Relaxed structures from a DFT study of the gas-phase reaction Hf(CH3O)3Cp + Si(NH2)4 → Hf(CH3O)3(NH2) + Si(NH2)3(cyclo[CHCHCHCHCH]); second reactant: a molecular model of an amino group, surface modeled: silicon nitride

They can include metastable forms and fragments. Learned potentials proposed many of the starting structures.

A free molecule (3 C, 11 H, 1 Hf, 1 N and 3 O atoms, singlet), relaxed in ωB97X-D3(BJ):
19
pbc="F F F"
Hf -0.256 -0.232 0.302
C -0.931 3.011 0.21
H -1.729 3.156 0.96
H -1.311 3.363 -0.767
H -0.076 3.652 0.492
O -0.547 1.675 0.138
C 2.912 -0.655 1.187
H 3.437 -1.183 0.371
H 3.376 0.34 1.308
H 3.073 -1.224 2.121
O 1.551 -0.54 0.912
C -0.855 -1.565 -2.677
H -1.628 -2.354 -2.687
H -1.176 -0.76 -3.363
H 0.081 -1.999 -3.07
O -0.672 -1.075 -1.385
N -1.51 -1.046 1.712
H -1.299 -1.158 2.694
H -2.44 -1.405 1.541

An intermediate (8 C, 22 H, 1 Hf, 4 N, 3 O and 1 Si atoms, singlet), relaxed in ωB97X-D3(BJ):
39
pbc="F F F"
Hf 0.79 -0.854 0.408
C -1.287 -2.379 2.485
H -2.222 -2.584 1.931
H -1.523 -1.654 3.288
H -0.965 -3.32 2.968
O -0.298 -1.89 1.643
C 2.7 1.135 2.204
H 3.567 0.771 2.785
H 3.071 1.898 1.492
H 2.013 1.643 2.909
O 2.069 0.088 1.545
C 2.133 -3.626 -0.356
H 2.067 -4.15 -1.327
H 1.476 -4.15 0.362
H 3.174 -3.715 0.005
O 1.769 -2.282 -0.497
C -1.402 1.972 -0.392
H -1.534 2.996 -0.763
C -2.638 1.306 0.075
H -3.559 1.247 -0.51
C -2.424 0.751 1.3
H -3.133 0.154 1.877
C -1.064 1.073 1.728
H -0.613 0.777 2.678
C -0.473 1.842 0.761
H 0.514 2.304 0.803
N -0.868 -0.649 -1.119
H -1.82 -0.751 -0.789
H -0.706 -1.381 -1.805
Si -0.409 1.107 -1.856
N -1.166 0.689 -3.353
H -1.769 -0.106 -3.487
H -1.213 1.352 -4.109
N 0.281 2.699 -2.353
H -0.373 3.438 -2.577
H 0.976 2.67 -3.091
N 1.277 0.513 -1.417
H 1.962 1.257 -1.379
H 1.62 -0.191 -2.067
